Relaxed structures from a DFT study of an O vacancy near the interface of amorphous SiO2 on amorphous InGaZnO4 (model 2)

They can include metastable forms and reference structures, such as a clean host or a free molecule. Learned potentials proposed many of the starting structures, and made any amorphous part.

A reaction's end (Ga20HIn20O149Si35Zn20, charge +1), relaxed in HSE06:
245
Lattice="11 0 0 0 11 0 0 0 26.7144" pbc="T T T"
In 8.251 5.367 0.021
In 0.013 9.07 0.043
O 3.807 9.08 0.045
O 6.417 1.034 0.073
Zn 7.98 10.964 0.141
Zn 10.855 3.085 0.314
O 7.396 3.449 0.48
Zn 5.18 10.508 0.509
O 6.784 6.762 0.695
O 6.798 9.383 0.674
O 9.613 10.544 0.868
H 8.825 2.107 1.02
Zn 2.785 7.751 1.262
Ga 2.296 10.78 1.341
O 9.977 7.828 1.384
O 9.449 2.386 1.697
Zn 2.236 2.791 1.657
Zn 0.034 6.202 1.685
O 4.032 6.393 1.729
O 1.459 9.23 1.803
O 4.026 0.061 1.88
O 0.748 4.202 1.89
O 8.962 5.317 2.027
O 1.425 1.111 2.248
In 8.733 9.096 2.413
Zn 10.42 0.798 2.49
In 5.808 6.731 2.595
In 7.884 3.523 2.755
O 1.475 6.846 2.909
O 3.39 3.48 2.954
In 2.945 5.443 3.303
O 7.497 7.721 3.432
O 6.555 2.135 3.452
Ga 4.498 10.337 3.54
O 8.966 10.819 3.496
O 6.794 5.179 3.675
Ga 1.544 8.567 3.673
In 0.175 3.744 3.848
Ga 8.625 6.082 3.769
O 3.461 8.828 3.754
O 6.303 10.263 3.817
Zn 4.702 2.503 3.982
O 0.045 1.782 4.298
Zn 1.808 0.945 4.401
O 9.219 4.161 4.375
O 4.499 6.402 4.436
O 3.799 0.726 4.53
Ga 7.208 0.754 4.514
O 9.992 6.929 4.577
O 0.87 10.065 4.597
O 1.57 4.761 5.096
Zn 10.004 0.125 5.185
Zn 6.868 8.754 5.154
Ga 5.752 5.233 5.346
O 4.521 3.786 5.526
O 1.756 7.842 5.547
Ga 3.693 7.827 5.491
O 8.566 1.409 5.612
O 5.014 9.1 5.995
O 8.315 9.65 6.109
Ga 2.764 3.724 6.168
In 0.187 6.445 6.178
O 6.63 6.799 6.161
O 6.144 1.027 6.266
O 2.309 1.916 6.272
In 9.037 3.297 6.39
O 7.044 4.273 6.395
In 4.279 0.143 6.548
Ga 1.066 9.553 6.464
O 10.986 0.056 6.909
O 3.926 6.76 7.035
O 9.529 5.336 7.134
Zn 7.858 0.445 7.322
Zn 6.191 2.754 7.313
Ga 7.733 5.846 7.33
O 2.671 9.945 7.263
Ga 0.865 1.567 7.434
O 10.861 3.087 7.404
Zn 5.535 7.789 7.521
O 10.856 8.404 7.463
Ga 9.028 8.89 7.596
O 2.823 4.197 7.919
O 8.061 2.321 8.129
O 1.031 6.15 8.181
Ga 2.941 6.042 8.388
O 8.204 7.442 8.351
O 4.393 0.666 8.604
Zn 10.93 4.576 8.659
O 8.354 10.166 8.798
Zn 3.321 2.582 8.905
O 5.399 3.114 9.019
O 1.646 1.519 9.092
O 7.168 5.303 9.063
O 5.404 8.793 9.074
Ga 0.634 7.874 9.249
In 3.524 9.749 9.182
O 2.543 7.785 9.54
Ga 8.598 2.728 9.828
O 4.17 5.828 9.81
Ga 8.684 6.222 9.83
Ga 5.641 4.702 9.93
O 0.479 9.618 10.061
Zn 9.799 10.603 10.062
O 9.956 1.539 10.178
O 9.469 4.423 10.151
O 10.294 7.12 10.237
In 7 8.988 10.335
In 5.272 1.385 10.426
Ga 0.681 2.016 10.551
O 3.705 2.684 10.868
O 1.034 3.82 10.893
O 7.346 2.176 11.102
O 3.463 10.596 11.065
Ga 3.696 7.1 11.159
O 7.852 7.164 11.192
O 6.076 10.676 11.305
O 8.693 9.758 11.542
Ga 2.726 3.921 11.704
O 5.925 4.782 11.752
In 1.553 10.128 11.76
Zn 10.562 4.688 11.935
O 5.291 7.897 11.893
O 0.917 1.118 12.123
O 3.003 5.689 12.257
In 9.636 7.972 12.264
O 2.691 8.276 12.271
In 7.603 0.421 12.461
Zn 6.914 3.413 12.678
O 10.762 6.334 12.83
In 6.679 6.442 12.791
In 4.373 9.668 12.757
Zn 1.453 7.058 13.18
O 0.305 9.067 13.311
O 6.194 1.849 13.5
O 2.602 3.432 13.471
O 10.339 3.46 13.616
O 8.081 4.734 13.555
O 2.444 10.482 13.803
O 8.971 0.681 13.865
In 0.955 2.122 13.91
O 8.159 7.583 13.85
O 5.605 10.486 14.167
In 3.478 5.092 14.282
O 5.29 6.221 14.434
Si 1.142 9.854 14.494
Si 9.174 4.085 14.586
Si 5.622 0.99 14.759
O 0.171 0.064 15.005
O 2.181 6.517 15.06
O 4.171 1.534 15.235
Si 9.532 10.959 15.157
O 8.313 3.006 15.437
Si 8.183 8.089 15.386
O 8.996 9.467 15.367
O 4.046 8.227 15.648
Si 5.315 7.226 15.739
O 1.655 2.44 15.753
O 9.869 4.991 15.758
O 6.622 8.127 15.842
O 1.458 8.918 15.765
O 6.61 1.128 16.048
Si 3.181 2.403 16.143
Si 2.534 7.761 16.05
O 3.883 3.978 16.162
O 9.197 0.764 16.506
Si 7.996 1.833 16.492
O 8.895 7.209 16.518
O 5.101 6.201 16.975
Si 9.418 5.805 17.084
Si 4.665 4.721 17.433
O 2.541 7.445 17.617
O 3.211 1.941 17.679
O 5.935 3.867 17.848
O 8.249 5.044 17.9
O 7.985 2.396 18.002
O 10.578 6.108 18.17
O 0.81 0.744 18.404
Si 7.415 3.808 18.499
O 3.659 4.787 18.667
Si 2.079 1.725 18.797
Si 2.603 7.851 19.176
O 9.92 9.742 19.243
O 1.449 3.119 19.311
O 3.013 9.393 19.399
Si 10.914 0.011 19.546
Si 10.892 6.481 19.718
O 1.175 7.449 19.788
O 2.955 1.006 19.961
O 3.694 7.006 19.997
O 7.389 3.84 20.107
Si 3.821 5.416 20.156
O 10.002 1.094 20.356
O 9.741 7.384 20.433
O 0.149 5.083 20.521
Si 2.603 10.524 20.484
Si 9.357 8.947 20.581
O 1.009 10.449 20.61
Si 1.3 3.947 20.688
O 5.267 5.185 20.756
O 7.77 9.017 20.946
O 2.677 4.725 21.051
Si 6.528 4.408 21.346
Si 9.483 0.541 21.791
O 1.065 2.839 21.848
O 9.883 9.924 21.829
O 7.865 0.506 21.912
O 3.237 10.333 21.933
O 7.381 5.455 22.199
Si 7.335 9.981 22.199
O 5.97 3.199 22.254
O 5.745 9.884 22.251
Si 4.46 10.555 22.928
O 10.125 1.446 22.958
Si 0.521 2.223 23.223
O 4.793 1.087 23.269
O 8.869 7.332 23.338
O 9.606 4.915 23.435
Si 8.263 5.829 23.483
Si 5.338 2.563 23.567
O 7.909 9.668 23.707
O 1.403 1.235 24.169
O 4.047 3.383 24.163
O 0.463 3.448 24.266
Si 8.96 8.591 24.338
O 4.072 9.826 24.307
O 0.881 5.996 24.387
Si 10.75 4.849 24.538
O 6.47 2.581 24.74
O 3.159 7.345 24.793
O 10.388 9.113 24.81
O 7.499 5.578 24.86
O 5.673 8.04 25.307
Si 4.131 8.545 25.265
Si 2.056 6.349 25.436
Si 3.58 3.566 25.692
Si 1.239 1.44 25.803
O 8.28 8.098 25.755
O 2.796 4.955 25.897
O 10.199 4.771 26.085
O 2.622 2.348 26.289
Si 6.293 2.617 26.352
Si 6.825 8.04 26.424
O 1.489 10.922 26.392
O 4.868 3.344 26.659
O 1.369 7.092 26.705
